Relaxed structures from a DFT study of F on O's site in amorphous In-Ga-Zn oxide (In:Ga:Zn = 2:1:1)

They can include metastable forms and reference structures, such as a clean host or a free molecule. Learned potentials proposed many of the starting structures, and made any amorphous part.

A periodic cell (FGa18In36O98Zn18, charge +1), relaxed in r2SCAN:
171
Lattice="13.0742 0 0 0 13.0742 0 0 0 13.0742" pbc="T T T"
O 0.94 3.071 0.144
Zn 1.475 4.991 0.06
Zn 12.933 10.426 0.081
In 3.35 9.417 0.19
F 8.654 5.91 0.287
Zn 7.564 4.284 0.548
O 9.309 9.846 0.509
O 3.029 0.44 0.558
In 6.154 1.739 0.56
O 0.167 6.428 0.649
O 11.009 1.792 0.667
O 8.151 2.402 0.706
Zn 2.756 2.456 0.778
O 6.055 7.324 0.837
Ga 10.636 8.658 0.773
O 3.011 7.495 0.919
Zn 1.67 12.223 1.024
O 12.81 12.343 0.987
O 2.914 4.519 1.284
In 4.443 5.985 1.313
O 12.225 9.293 1.501
O 6.875 11.055 1.544
O 10.182 12.472 1.616
In 12.56 2.882 1.688
O 6.088 4.517 1.731
O 11.245 4.512 1.849
Ga 11.813 6.223 1.851
Zn 1.393 7.401 1.934
O 4.085 10.309 1.921
In 5.881 9.165 1.973
Zn 8.767 11.101 1.975
In 9.356 1.28 2.081
Zn 8.453 6.944 2.089
O 10.359 7.343 2.054
O 5.437 1.322 2.385
O 2.42 1.972 2.74
In 3.687 0.271 2.814
O 7.56 8.416 2.873
O 2.161 11.974 2.888
In 11.864 12.439 2.883
O 1.583 8.905 3.089
O 12.618 1.347 3.265
O 0.661 3.888 3.278
In 2.813 4.002 3.331
Zn 10.003 4.365 3.342
O 8.363 5.404 3.328
O 12.899 6.732 3.324
O 8.089 0.23 3.4
Ga 6.21 4.781 3.544
O 4.289 5.465 3.506
Ga 3.217 9.656 3.452
O 9.869 2.494 3.639
In 12.636 8.989 3.631
O 4.654 8.486 3.707
O 9.3 10.591 3.77
O 12.878 11.11 4.037
In 6.516 1.299 4.215
Ga 1.152 1.944 4.335
Ga 8.146 9.301 4.33
Ga 12.987 5.144 4.438
O 4.722 0.19 4.712
O 6.397 3.319 4.666
Ga 1.527 11.753 4.708
O 11.225 4.822 4.853
O 6.381 6.092 4.898
In 11.193 1.775 5.038
Ga 8.195 6.229 5.011
O 3.108 10.703 4.998
O 10.836 12.778 4.979
O 2.753 2.913 5.149
In 4.462 6.986 5.138
In 8.767 12.135 5.11
O 1.815 0.435 5.225
O 8.817 7.904 5.317
O 7.005 10.33 5.431
O 11.723 9.075 5.489
O 1.254 5.379 5.636
Zn 5.634 11.832 5.604
O 12.99 2.576 5.672
O 2.674 7.957 5.881
O 7.157 0.149 6.001
Zn 3.561 1.225 5.984
In 11.75 11.134 6.102
Zn 2.771 4.344 6.429
O 8.42 5.029 6.378
O 0.708 11.269 6.435
O 4.395 5.358 6.613
In 6.277 4.071 6.655
In 10.407 4.471 6.723
Zn 1.361 6.976 6.684
O 9.627 10.74 6.669
O 10.171 2.32 6.793
In 10.149 8.565 6.82
In 3.398 9.653 6.792
O 4.992 2.325 7.106
O 5.095 8.183 7.057
O 5.097 11.072 7.309
O 10.457 6.508 7.433
In 6.655 9.527 7.375
Zn 6.522 1.056 7.614
In 0.23 2.825 7.696
O 3.203 0.31 7.9
In 1.339 12.375 8.021
O 7.646 2.67 8.085
O 2.173 3.562 8.148
O 8.296 8.252 8.09
O 11.838 4.225 8.19
Zn 8.451 6.222 8.171
Ga 9.302 1.805 8.33
O 6.628 5.362 8.346
O 0.527 6.588 8.287
O 0.145 0.955 8.377
In 4.934 6.523 8.378
O 11.506 8.707 8.47
O 2.763 10.622 8.485
Zn 9.444 11.535 8.459
O 11.35 11.841 8.518
Ga 11.84 6.888 8.6
Ga 4.273 12.017 8.744
O 8.54 0.135 8.763
In 3.789 2.217 8.893
O 5.561 0.32 9.221
O 3.15 6.215 9.315
In 1.401 5.115 9.485
O 6.635 9.904 9.462
O 10.555 2.134 9.72
O 9.045 5.061 9.651
In 11.913 0.293 9.842
In 7.28 3.859 9.831
O 0.543 11.631 9.822
O 5.088 3.545 9.923
Ga 8.2 8.966 9.855
In 11.941 10.186 9.858
Ga 11.432 3.959 10.029
O 9.56 10.209 9.995
O 0.203 3.562 10.215
O 11.723 6.071 10.272
O 5.296 7.458 10.318
In 7.223 0.177 10.489
O 2.722 1.688 10.641
Zn 5.138 9.481 10.632
In 1.985 10.353 10.563
O 3.86 11.623 10.577
O 0.323 8.982 10.85
O 7.752 2.112 11.035
Ga 3.367 6.902 11.017
O 8.227 7.604 11.088
O 3.229 8.753 11.21
Zn 0.976 2.219 11.394
O 1.616 6.038 11.447
In 9.785 6.113 11.36
O 12.747 0.847 11.612
O 7.635 11.559 11.605
In 3.795 0.317 11.721
Ga 4.936 4.057 11.657
O 10.547 4.098 11.691
In 12.907 7.211 11.726
O 10.102 0.13 11.763
O 6.766 4.71 11.835
O 11.655 11.013 11.839
In 9.674 2.22 11.926
In 6.46 6.862 11.935
In 9.6 11.105 11.959
O 4.312 5.72 12.159
O 5.79 0.061 12.42
O 10.941 7.602 12.354
O 5.347 9.885 12.536
O 4.529 2.647 12.737
O 1.778 10.709 12.778
Ga 11.633 0.144 12.916
Ga 6.351 11.374 12.913

A periodic cell (FGa18In36O98Zn18, charge +1), relaxed in HSE06:
171
Lattice="13.0742 0 0 0 13.0742 0 0 0 13.0742" pbc="T T T"
Zn 1.476 5 0.056
Zn 12.935 10.446 0.072
O 0.94 3.08 0.16
In 3.37 9.406 0.164
F 8.64 5.901 0.302
O 3.021 0.443 0.549
O 9.352 9.874 0.489
In 6.127 1.683 0.579
Zn 7.537 4.269 0.559
O 0.166 6.443 0.633
O 11.003 1.819 0.67
O 8.107 2.377 0.711
Ga 10.656 8.664 0.743
Zn 2.765 2.463 0.782
O 5.989 7.368 0.792
O 3.006 7.502 0.9
Zn 1.688 12.203 1.018
O 12.811 12.348 0.978
O 2.9 4.553 1.307
In 4.432 5.997 1.305
O 12.245 9.281 1.485
O 6.882 11.031 1.514
In 12.564 2.896 1.695
O 10.183 12.503 1.654
O 6.096 4.592 1.76
Ga 11.825 6.234 1.838
O 11.272 4.524 1.864
Zn 1.392 7.423 1.908
O 4.089 10.258 1.908
O 10.383 7.362 2.032
In 5.883 9.157 1.983
Zn 8.78 11.091 1.959
In 9.343 1.296 2.083
Zn 8.499 6.941 2.13
O 5.42 1.304 2.405
O 2.433 1.996 2.733
In 3.657 0.296 2.865
O 7.559 8.412 2.875
O 2.191 11.95 2.875
In 11.877 12.475 2.873
O 1.583 8.887 3.107
O 12.631 1.361 3.25
O 0.663 3.876 3.305
In 2.803 4.016 3.334
O 12.892 6.73 3.321
O 8.081 0.275 3.414
Zn 10.032 4.37 3.363
O 8.407 5.417 3.362
Ga 3.216 9.648 3.448
O 4.271 5.472 3.524
O 9.907 2.493 3.622
Ga 6.168 4.792 3.571
In 12.641 8.992 3.605
O 4.658 8.494 3.734
O 9.247 10.605 3.777
O 12.874 11.118 4.003
In 6.501 1.307 4.224
Ga 1.152 1.962 4.33
Ga 8.123 9.298 4.343
Ga 12.99 5.157 4.434
O 4.734 0.188 4.731
O 6.386 3.325 4.681
Ga 1.523 11.754 4.692
O 11.251 4.791 4.883
O 6.381 6.104 4.898
In 11.19 1.784 5.045
Ga 8.193 6.228 5.027
O 3.071 10.68 5
O 10.834 12.794 4.957
O 1.861 0.438 5.145
O 2.752 2.921 5.142
In 4.461 6.99 5.147
In 8.775 12.16 5.092
O 8.817 7.907 5.32
O 11.712 9.078 5.445
O 6.999 10.304 5.467
O 1.25 5.38 5.636
Zn 5.66 11.834 5.63
O 12.996 2.509 5.697
O 2.691 7.948 5.912
O 7.168 0.146 5.997
Zn 3.557 1.228 5.991
In 11.738 11.129 6.029
Zn 2.766 4.339 6.433
O 8.426 5.041 6.399
O 0.659 11.353 6.413
O 4.396 5.357 6.61
In 6.261 4.063 6.669
In 10.411 4.48 6.739
Zn 1.352 6.972 6.679
O 9.668 10.76 6.653
O 10.166 2.331 6.793
In 10.158 8.567 6.806
In 3.405 9.65 6.787
O 4.985 2.329 7.128
O 5.09 8.172 7.08
O 5.082 11.057 7.314
O 10.474 6.514 7.428
In 6.641 9.505 7.389
Zn 6.53 1.06 7.616
In 0.227 2.806 7.703
O 3.181 0.314 7.906
In 1.322 12.363 8.039
O 7.651 2.672 8.091
O 8.3 8.249 8.083
O 2.159 3.555 8.151
O 11.839 4.197 8.196
Zn 8.436 6.219 8.169
Ga 9.307 1.808 8.335
O 6.603 5.341 8.344
O 0.52 6.582 8.287
O 0.176 0.963 8.434
In 4.923 6.509 8.378
O 11.505 8.717 8.449
O 2.739 10.614 8.455
Zn 9.461 11.54 8.457
Ga 11.84 6.904 8.603
O 11.347 11.861 8.588
Ga 4.253 12.019 8.732
O 8.541 0.141 8.76
In 3.78 2.217 8.905
O 5.568 0.295 9.203
O 3.158 6.181 9.322
In 1.395 5.117 9.478
O 6.637 9.878 9.459
O 10.563 2.127 9.723
O 9.009 5.079 9.664
In 7.274 3.855 9.832
Ga 8.204 8.95 9.85
In 11.953 10.183 9.844
O 0.557 11.608 9.826
In 11.922 0.298 9.87
O 5.103 3.505 9.948
Ga 11.448 3.955 10.036
O 9.541 10.202 9.989
O 0.211 3.583 10.235
O 11.709 6.074 10.263
O 5.298 7.423 10.322
In 7.214 0.189 10.469
In 1.984 10.322 10.547
O 3.811 11.635 10.546
Zn 5.143 9.437 10.618
O 2.757 1.707 10.668
O 0.331 8.947 10.795
O 7.779 2.106 11.013
Ga 3.363 6.881 11.017
O 8.222 7.597 11.092
O 3.232 8.734 11.189
Zn 0.99 2.23 11.399
O 1.604 6.039 11.434
In 9.78 6.108 11.356
O 12.773 0.847 11.621
O 7.662 11.619 11.618
In 3.761 0.276 11.723
Ga 4.941 4.045 11.669
O 10.529 4.092 11.673
In 12.904 7.209 11.707
O 10.146 0.133 11.783
O 6.76 4.709 11.839
O 11.653 10.951 11.813
In 9.676 2.213 11.91
In 6.463 6.846 11.934
In 9.617 11.116 11.929
O 4.296 5.698 12.159
O 10.945 7.581 12.345
O 5.761 0.053 12.406
O 5.325 9.926 12.491
O 4.551 2.68 12.796
O 1.789 10.685 12.768
Ga 11.653 0.196 12.936
Ga 6.357 11.373 12.892

A periodic cell (FGa18In36O98Zn18, charge -1), relaxed in r2SCAN:
171
Lattice="13.0742 0 0 0 13.0742 0 0 0 13.0742" pbc="T T T"
Zn 1.505 5.064 0.047
Zn 12.944 10.482 0.024
In 9.99 3.601 0.066
O 0.943 3.115 0.172
In 3.433 9.355 0.177
In 6.258 1.766 0.404
F 8.293 6.408 0.453
O 2.948 0.476 0.567
O 0.314 6.565 0.625
O 9.207 9.771 0.562
O 11.081 1.838 0.695
Zn 7.591 4.426 0.71
O 5.651 7.577 0.693
Ga 10.736 8.803 0.716
O 12.835 12.419 0.692
Zn 2.773 2.536 0.833
O 2.907 7.544 1.028
Zn 1.72 12.143 0.978
O 8.034 2.44 1.199
O 2.832 4.563 1.406
In 4.346 6.046 1.356
Ga 11.786 6.334 1.574
O 6.855 11.08 1.601
O 11.3 4.545 1.667
O 12.084 9.765 1.664
O 10.164 12.418 1.696
In 12.669 2.765 1.833
O 6.045 4.735 1.79
O 4.003 10.33 1.94
In 5.84 9.218 2.024
Zn 8.761 11.025 2.049
Zn 1.39 7.414 2.123
In 9.345 1.188 2.196
O 5.444 1.277 2.28
Zn 8.743 7.098 2.266
O 10.598 7.639 2.26
In 12.018 12.219 2.62
In 3.66 0.304 2.729
O 2.349 1.995 2.791
O 7.519 8.404 2.842
O 2.063 12.044 2.886
O 12.894 6.739 3.239
O 1.455 8.976 3.244
O 12.701 1.114 3.306
O 0.545 3.863 3.322
Zn 10.168 4.362 3.355
O 8.64 5.481 3.351
O 10.304 2.476 3.493
In 2.658 4.051 3.45
Ga 3.167 9.602 3.468
O 8.157 0.311 3.637
Ga 5.98 4.739 3.603
O 4.177 5.449 3.624
O 4.574 8.398 3.636
In 12.419 8.975 3.623
O 9.137 10.592 3.9
O 12.825 11.157 4.139
In 6.429 1.282 4.167
Ga 1.154 1.81 4.42
Ga 12.996 5.238 4.396
Ga 7.943 9.295 4.353
O 4.62 0.225 4.659
O 6.34 3.302 4.7
Ga 1.539 11.693 4.718
O 6.397 6.111 4.783
O 11.269 4.962 4.885
Ga 8.195 6.17 4.999
O 3.204 10.716 4.985
In 11.213 1.556 5.107
O 2.717 2.841 5.215
In 4.533 7.018 5.197
O 6.613 10.223 5.253
In 8.635 12.096 5.284
O 1.78 0.338 5.366
O 1.475 5.405 5.367
O 8.624 7.906 5.358
O 11.436 9.186 5.435
Zn 5.419 11.775 5.518
O 10.67 12.662 5.46
O 12.962 2.508 5.695
O 2.751 7.992 5.907
O 6.966 0.097 6.036
Zn 3.553 1.19 6.038
In 11.858 11.095 6.22
Zn 2.895 4.324 6.422
O 8.38 4.973 6.386
O 0.842 11.072 6.466
O 4.491 5.362 6.647
Zn 1.466 6.915 6.589
O 9.994 2.326 6.659
In 10.4 4.439 6.679
In 6.339 3.997 6.751
In 9.95 8.57 6.825
In 3.457 9.675 6.835
O 8.8 10.536 6.922
O 4.99 2.317 7.144
O 5.178 8.214 7.114
In 6.759 9.647 7.343
O 10.4 6.486 7.407
O 5.085 11.111 7.363
Zn 6.483 0.986 7.666
In 0.292 2.774 7.722
O 3.186 0.329 7.942
O 0.454 6.401 8.034
In 1.356 12.321 8.009
O 2.221 3.589 8.103
O 0.048 0.828 8.196
O 7.598 2.625 8.224
O 11.786 4.138 8.16
O 8.237 8.087 8.161
O 11.588 8.796 8.155
Ga 9.271 1.776 8.265
Zn 8.474 6.099 8.252
O 11.29 11.642 8.327
O 6.661 5.286 8.442
In 5.031 6.533 8.428
Ga 11.855 6.981 8.436
O 2.753 10.634 8.513
Zn 9.354 11.504 8.524
O 8.51 0.134 8.816
Ga 4.266 12.05 8.803
In 3.824 2.255 8.928
O 3.146 6.337 9.241
O 5.547 0.327 9.298
In 1.424 5.163 9.414
O 6.667 9.894 9.493
O 10.588 1.975 9.56
In 11.882 0.176 9.74
O 9.05 4.93 9.762
Ga 8.204 8.903 9.835
In 11.927 10.015 9.79
Ga 11.444 3.604 9.93
O 0.401 11.585 9.852
O 0.286 3.498 9.998
O 5.027 3.644 9.97
In 7.255 3.792 10.036
O 9.596 10.124 9.983
O 11.62 6.692 10.207
O 5.358 7.362 10.421
O 0.506 8.853 10.483
In 1.997 10.349 10.548
In 7.242 0.267 10.577
O 2.751 1.757 10.645
Zn 5.205 9.382 10.648
O 3.709 11.726 10.595
Ga 3.373 6.882 11.001
O 8.336 7.623 11.134
O 3.288 8.739 11.206
In 9.906 6.144 11.275
O 12.81 1.056 11.392
O 7.325 2.134 11.406
Zn 1.065 2.377 11.397
O 1.545 6.044 11.355
O 10.664 12.647 11.481
O 11.12 4.342 11.561
Ga 4.869 4.089 11.729
In 12.927 7.348 11.721
O 7.78 11.711 11.745
In 3.786 0.389 11.757
O 6.659 4.788 11.967
O 11.523 9.798 12.018
In 9.668 10.925 11.976
In 6.593 6.915 12.071
O 4.053 5.649 12.229
O 5.719 0.009 12.451
O 5.344 10.009 12.475
Ga 11.739 0.439 12.706
O 4.48 2.658 12.8
O 11.032 7.153 12.847
O 1.771 10.614 12.771
Ga 6.4 11.412 12.946

A periodic cell (FGa18In36O98Zn18, charge -1), relaxed in HSE06:
171
Lattice="13.0742 0 0 0 13.0742 0 0 0 13.0742" pbc="T T T"
Zn 1.535 5.086 0.038
Zn 12.931 10.464 0.031
In 10.02 3.625 0.08
O 0.974 3.131 0.157
In 3.43 9.346 0.16
In 6.212 1.712 0.41
F 8.272 6.41 0.435
O 2.937 0.466 0.554
O 0.303 6.562 0.617
O 9.26 9.815 0.558
O 11.123 1.857 0.71
Zn 7.594 4.367 0.687
O 5.654 7.575 0.67
Ga 10.717 8.755 0.714
O 12.816 12.393 0.726
Zn 2.792 2.536 0.83
O 2.919 7.544 1.024
Zn 1.719 12.126 0.968
O 7.95 2.368 1.222
In 4.359 6.046 1.344
O 2.842 4.584 1.417
Ga 11.794 6.341 1.591
O 12.156 9.577 1.607
O 6.858 11.039 1.57
O 11.345 4.543 1.696
In 12.721 2.811 1.803
O 6.072 4.771 1.798
O 10.169 12.46 1.761
O 4.003 10.284 1.933
In 5.834 9.197 2.02
Zn 8.764 11.036 2.05
Zn 1.369 7.451 2.087
In 9.307 1.208 2.213
O 10.531 7.575 2.218
O 5.404 1.254 2.29
Zn 8.683 7.049 2.268
In 12.023 12.354 2.661
In 3.631 0.317 2.757
O 2.36 2.017 2.777
O 7.501 8.398 2.855
O 2.078 12.038 2.875
O 12.871 6.757 3.242
O 12.699 1.199 3.297
O 0.575 3.864 3.343
O 1.47 8.959 3.273
In 2.686 4.057 3.438
Zn 10.176 4.358 3.361
O 8.628 5.458 3.392
O 10.211 2.466 3.549
Ga 3.177 9.593 3.478
O 8.114 0.295 3.627
Ga 6.003 4.75 3.607
O 4.196 5.448 3.626
In 12.455 9.021 3.625
O 4.586 8.4 3.66
O 9.103 10.597 3.906
O 12.821 11.185 4.091
In 6.413 1.287 4.155
Ga 1.149 1.861 4.418
Ga 13.002 5.254 4.386
Ga 7.931 9.288 4.36
O 4.633 0.222 4.671
O 6.335 3.3 4.703
Ga 1.54 11.713 4.707
O 6.401 6.098 4.818
O 11.292 4.918 4.895
Ga 8.199 6.17 5.026
O 3.171 10.706 4.99
In 11.19 1.603 5.129
O 2.716 2.865 5.199
In 4.537 7.012 5.2
O 1.804 0.369 5.299
O 6.608 10.199 5.279
In 8.639 12.108 5.268
O 1.453 5.427 5.387
O 8.645 7.906 5.352
O 11.449 9.23 5.425
O 10.671 12.695 5.427
Zn 5.464 11.793 5.547
O 12.959 2.479 5.724
O 2.781 7.99 5.937
O 6.985 0.099 6.04
Zn 3.547 1.199 6.03
In 11.838 11.136 6.211
Zn 2.873 4.336 6.422
O 8.396 4.981 6.412
O 0.8 11.159 6.444
O 4.479 5.364 6.644
Zn 1.462 6.934 6.591
O 10.012 2.353 6.699
In 6.321 4.003 6.745
In 10.419 4.461 6.697
In 9.964 8.579 6.811
In 3.487 9.675 6.829
O 8.812 10.544 6.909
O 5.19 8.207 7.132
O 4.987 2.324 7.157
In 6.768 9.634 7.348
O 10.426 6.5 7.392
O 5.083 11.099 7.37
Zn 6.492 0.999 7.67
In 0.289 2.763 7.737
O 3.177 0.328 7.939
In 1.354 12.311 8.032
O 2.207 3.584 8.102
O 0.466 6.433 8.056
O 8.258 8.09 8.149
O 7.606 2.627 8.234
O 11.804 4.137 8.171
Zn 8.453 6.098 8.246
O 11.577 8.809 8.158
O 0.084 0.835 8.255
Ga 9.28 1.788 8.293
O 11.296 11.663 8.325
O 6.633 5.274 8.427
In 5.02 6.527 8.423
Ga 11.86 7 8.437
O 2.734 10.62 8.486
Zn 9.36 11.511 8.516
O 8.527 0.146 8.835
Ga 4.258 12.054 8.79
In 3.819 2.258 8.929
O 3.155 6.303 9.248
O 5.56 0.298 9.285
In 1.416 5.168 9.407
O 6.669 9.864 9.482
O 10.618 1.975 9.566
In 11.893 0.172 9.765
O 9.004 4.952 9.773
Ga 8.215 8.898 9.825
In 11.931 10.016 9.79
O 0.403 11.563 9.844
Ga 11.474 3.598 9.939
O 0.304 3.501 10.01
O 5.021 3.628 9.976
In 7.238 3.784 10.034
O 9.583 10.134 9.976
O 11.616 6.684 10.195
O 5.354 7.334 10.427
O 0.497 8.84 10.483
In 1.99 10.32 10.532
In 7.238 0.268 10.571
Zn 5.208 9.347 10.639
O 3.673 11.72 10.563
O 2.786 1.748 10.653
Ga 3.373 6.867 10.998
O 8.331 7.619 11.12
O 3.282 8.722 11.193
O 1.535 6.049 11.339
In 9.905 6.145 11.254
O 12.848 1.011 11.417
O 7.29 2.124 11.388
Zn 1.08 2.355 11.387
O 11.106 4.346 11.545
O 10.662 12.677 11.503
Ga 4.87 4.079 11.73
In 12.919 7.334 11.707
O 7.785 11.727 11.746
In 3.758 0.34 11.754
O 6.646 4.784 11.959
O 11.525 9.848 11.963
In 9.679 10.94 11.954
In 6.603 6.897 12.062
O 4.028 5.626 12.226
O 5.321 10.014 12.448
O 5.691 13.056 12.439
Ga 11.75 0.442 12.728
O 4.489 2.673 12.823
O 11.036 7.158 12.802
O 1.771 10.599 12.758
Ga 6.399 11.391 12.925

A periodic cell (Ga18In36O99Zn18), relaxed in r2SCAN:
171
Lattice="13.0742 0 0 0 13.0742 0 0 0 13.0742" pbc="T T T"
Zn 1.288 4.989 0.051
O 0.923 3.012 0.201
In 3.293 9.361 0.2
O 9.242 5.794 0.314
O 12.758 6.109 0.289
In 6.282 1.84 0.503
O 3.012 0.452 0.562
O 9.425 9.978 0.552
Zn 7.791 4.512 0.67
O 5.803 7.418 0.732
O 11.034 1.869 0.763
Zn 2.762 2.491 0.764
O 8.233 2.526 0.805
O 12.81 12.269 0.808
O 2.733 7.464 0.971
Zn 1.686 12.167 1.035
Ga 11.133 5.89 1.092
Ga 10.877 9.056 1.169
O 2.816 4.544 1.253
In 4.32 6.025 1.292
O 6.888 11.062 1.536
O 6.13 4.633 1.66
In 12.62 2.833 1.822
O 10.252 12.543 1.751
O 10.539 7.419 1.936
In 5.888 9.187 1.913
O 4.077 10.325 1.87
O 11.228 4.378 2.024
Zn 8.643 6.988 1.994
Zn 8.77 11.236 2.023
In 9.432 1.335 2.187
O 5.5 1.379 2.312
Zn 1.406 7.368 2.284
O 11.777 9.986 2.424
In 3.74 0.339 2.708
O 2.384 1.977 2.759
O 7.555 8.331 2.758
In 11.982 12.094 2.781
O 2.205 12.046 2.916
O 1.562 9.136 3.11
O 12.641 1.204 3.317
In 2.763 3.998 3.32
O 8.46 5.455 3.279
O 8.115 0.213 3.401
O 0.645 3.937 3.36
Ga 3.256 9.71 3.424
Zn 10.043 4.353 3.536
Ga 6.136 4.792 3.48
O 4.235 5.459 3.47
O 0.073 6.9 3.542
O 4.569 8.393 3.574
O 9.859 2.476 3.826
O 9.153 10.591 3.821
In 12.724 9.013 3.969
In 6.539 1.29 4.175
Ga 7.995 9.27 4.251
O 13.019 11.305 4.339
Ga 1.146 1.881 4.385
Ga 12.977 5.266 4.456
O 4.69 0.267 4.635
O 6.345 3.324 4.596
O 6.362 6.072 4.84
Ga 1.7 11.792 4.778
O 11.236 4.97 4.963
Ga 8.186 6.213 4.957
O 3.339 10.752 4.987
In 11.186 1.579 5.107
In 4.458 7.029 5.129
O 2.725 2.942 5.165
O 6.672 10.216 5.163
In 8.662 12.065 5.202
O 8.721 7.916 5.292
O 1.853 0.45 5.401
Zn 5.422 11.741 5.424
O 10.698 12.655 5.369
O 12.949 2.502 5.664
O 11.575 9.283 5.659
O 1.085 5.315 5.88
O 7.072 0.146 5.972
Zn 3.639 1.317 5.971
O 2.62 7.955 5.968
O 8.398 4.998 6.328
In 11.998 11.237 6.27
Zn 2.734 4.384 6.444
In 6.24 4.101 6.573
O 4.36 5.4 6.562
O 1.031 11.099 6.561
In 10.41 4.46 6.789
Zn 1.332 6.96 6.843
In 9.984 8.577 6.849
In 3.433 9.663 6.813
O 10.227 2.327 6.851
O 8.827 10.529 6.88
O 5.152 8.231 6.989
O 4.997 2.384 7.121
In 6.774 9.65 7.274
O 5.173 11.139 7.276
O 10.394 6.477 7.497
Zn 6.502 1.038 7.585
In 0.245 2.846 7.635
O 3.331 0.352 7.926
In 1.489 12.493 7.969
O 7.67 2.58 8.108
Zn 8.368 6.144 8.126
O 8.204 8.107 8.131
O 2.169 3.556 8.18
O 0.121 0.952 8.32
Ga 9.325 1.719 8.325
O 11.831 4.179 8.323
O 6.542 5.291 8.312
In 4.937 6.587 8.319
O 11.345 11.718 8.303
O 0.405 6.583 8.434
O 11.454 8.713 8.352
O 2.951 10.625 8.541
Zn 9.391 11.432 8.495
Ga 11.711 6.922 8.709
O 8.6 0.07 8.833
Ga 4.402 12.02 8.758
In 3.792 2.238 8.929
O 5.628 0.355 9.246
O 3.123 6.238 9.236
O 6.62 9.878 9.424
In 1.382 5.109 9.525
O 8.953 4.916 9.554
O 10.573 1.893 9.742
In 12.013 10.137 9.67
O 0.638 11.701 9.714
In 12.031 0.1 9.842
In 7.203 3.771 9.802
Ga 8.15 8.9 9.842
O 5.065 3.535 9.995
Ga 11.493 3.538 10.05
O 9.558 10.094 9.999
O 0.257 3.555 10.331
O 5.275 7.46 10.268
In 7.272 0.155 10.521
O 11.429 6.614 10.521
O 0.482 9.022 10.523
In 2.099 10.401 10.491
Zn 5.163 9.508 10.64
O 3.955 11.663 10.603
O 2.718 1.644 10.668
Ga 3.357 6.901 10.952
O 8.216 7.571 11.139
O 7.664 2.11 11.151
O 3.244 8.734 11.245
In 9.596 5.891 11.262
O 11.628 11.393 11.344
O 1.62 6.099 11.445
Zn 0.997 2.153 11.469
O 12.575 0.982 11.606
O 10.585 3.98 11.591
O 7.622 11.475 11.557
Ga 4.983 4.086 11.727
In 12.992 7.428 11.725
In 3.866 0.336 11.758
O 6.822 4.749 11.87
In 6.396 6.868 11.912
In 9.624 11.08 11.906
O 9.86 0.148 12.125
In 9.585 2.221 12.063
O 4.297 5.74 12.138
O 5.855 0.091 12.455
O 5.318 9.918 12.543
Zn 12.921 10.608 12.667
O 1.818 10.757 12.689
O 4.55 2.662 12.772
O 12.068 8.91 12.863
Ga 6.37 11.38 12.903
Ga 11.552 0.257 12.986
